Relaxed surfaces of Pd3B (Pnma)

Miller indices refer to the conventional cell with roughly a = 5.5 Å, b = 7.6 Å, c = 4.9 Å. A slab's termination, or an adsorbate's site, needn't be the most stable one. Unless it was free, the lattice is the bulk crystal's, which may come from another functional.

A (001) slab with O added as an adsorbate (8 B, 1 O and 24 Pd atoms), relaxed in RPBE with the first 20 atoms held:
33
Lattice="5.559 0 0 0 7.7714 0 0 0 23.4734" pbc="T T F"
Pd 3.836 0.519 6.44
Pd 3.836 3.366 6.44
Pd 5.338 5.829 6.464
B 2.376 1.943 6.575
Pd 1.002 0.528 7.097
Pd 1.002 3.358 7.097
Pd 2.549 5.829 7.264
B 4.983 1.943 7.624
B 0.676 5.829 8.315
Pd 3.026 1.943 8.782
Pd 4.586 4.465 8.924
Pd 4.586 7.192 8.924
Pd 0.221 1.943 9.64
Pd 1.799 4.454 9.626
Pd 1.799 7.203 9.626
B 3.411 5.829 10.185
B 2.148 1.943 10.788
Pd 3.76 0.569 11.347
Pd 3.76 3.317 11.347
Pd 5.338 5.829 11.333
Pd 0.977 0.577 12.044
Pd 0.977 3.309 12.044
Pd 2.543 5.829 12.132
B 4.887 1.943 12.643
B 0.578 5.829 13.393
Pd 3.029 1.943 13.707
Pd 4.537 4.445 13.859
Pd 4.537 7.212 13.859
Pd 0.247 1.943 14.465
Pd 1.762 4.444 14.474
Pd 1.762 7.213 14.474
B 3.369 5.829 15.25
O 3.571 5.829 16.493

A (001) slab (8 B and 24 Pd atoms), relaxed in RPBE with the first 20 atoms held:
32
Lattice="5.559 0 0 0 7.7714 0 0 0 23.4734" pbc="T T F"
Pd 3.836 0.519 6.44
Pd 3.836 3.366 6.44
Pd 5.338 5.829 6.464
B 2.376 1.943 6.575
Pd 1.002 0.528 7.097
Pd 1.002 3.358 7.097
Pd 2.549 5.829 7.264
B 4.983 1.943 7.624
B 0.676 5.829 8.315
Pd 3.026 1.943 8.782
Pd 4.586 4.465 8.924
Pd 4.586 7.192 8.924
Pd 0.221 1.943 9.64
Pd 1.799 4.454 9.626
Pd 1.799 7.203 9.626
B 3.411 5.829 10.185
B 2.148 1.943 10.788
Pd 3.76 0.569 11.347
Pd 3.76 3.317 11.347
Pd 5.338 5.829 11.333
Pd 0.975 0.578 12.051
Pd 0.975 3.308 12.051
Pd 2.537 5.828 12.193
B 4.888 1.943 12.656
B 0.588 5.827 13.354
Pd 3.016 1.942 13.706
Pd 4.566 4.412 13.878
Pd 4.566 7.244 13.877
B 3.191 5.828 14.397
Pd 0.226 1.942 14.506
Pd 1.728 4.404 14.544
Pd 1.728 7.251 14.544

A (001) slab with CO added as an adsorbate (8 B, 1 C, 1 O and 24 Pd atoms), relaxed in RPBE with the first 20 atoms held:
34
Lattice="5.559 0 0 0 7.7714 0 0 0 23.4734" pbc="T T F"
Pd 3.836 0.519 6.44
Pd 3.836 3.366 6.44
Pd 5.338 5.829 6.464
B 2.376 1.943 6.575
Pd 1.002 0.528 7.097
Pd 1.002 3.358 7.097
Pd 2.549 5.829 7.264
B 4.983 1.943 7.624
B 0.676 5.829 8.315
Pd 3.026 1.943 8.782
Pd 4.586 4.465 8.924
Pd 4.586 7.192 8.924
Pd 0.221 1.943 9.64
Pd 1.799 4.454 9.626
Pd 1.799 7.203 9.626
B 3.411 5.829 10.185
B 2.148 1.943 10.788
Pd 3.76 0.569 11.347
Pd 3.76 3.317 11.347
Pd 5.338 5.829 11.333
Pd 0.979 0.579 12.055
Pd 0.979 3.306 12.055
Pd 2.541 5.829 12.197
B 4.903 1.943 12.609
B 0.61 5.829 13.343
Pd 3.106 1.943 13.72
Pd 4.587 4.415 13.855
Pd 4.587 7.242 13.855
B 3.214 5.829 14.385
Pd 1.761 4.412 14.55
Pd 1.761 7.245 14.55
Pd 0.328 1.943 14.602
C 0.654 1.943 16.502
O 0.757 1.943 17.651

A (001) slab with CO added as an adsorbate (8 B, 1 C, 1 O and 24 Pd atoms), relaxed in RPBE with the first 20 atoms held:
34
Lattice="5.559 0 0 0 7.7714 0 0 0 23.4734" pbc="T T F"
Pd 3.836 0.519 6.44
Pd 3.836 3.366 6.44
Pd 5.338 5.829 6.464
B 2.376 1.943 6.575
Pd 1.002 0.528 7.097
Pd 1.002 3.358 7.097
Pd 2.549 5.829 7.264
B 4.983 1.943 7.624
B 0.676 5.829 8.315
Pd 3.026 1.943 8.782
Pd 4.586 4.465 8.924
Pd 4.586 7.192 8.924
Pd 0.221 1.943 9.64
Pd 1.799 4.454 9.626
Pd 1.799 7.203 9.626
B 3.411 5.829 10.185
B 2.148 1.943 10.788
Pd 3.76 0.569 11.347
Pd 3.76 3.317 11.347
Pd 5.338 5.829 11.333
Pd 0.969 0.575 12.041
Pd 0.974 3.312 12.046
Pd 2.542 5.838 12.212
B 4.933 1.949 12.62
B 0.595 5.829 13.331
Pd 3.061 1.941 13.795
Pd 4.576 4.406 13.848
Pd 4.622 7.234 13.867
B 3.244 5.833 14.405
Pd 1.73 4.463 14.545
Pd 0.252 1.961 14.596
Pd 1.805 7.282 14.583
C 2.118 1.57 15.578
O 2.276 1.641 16.748
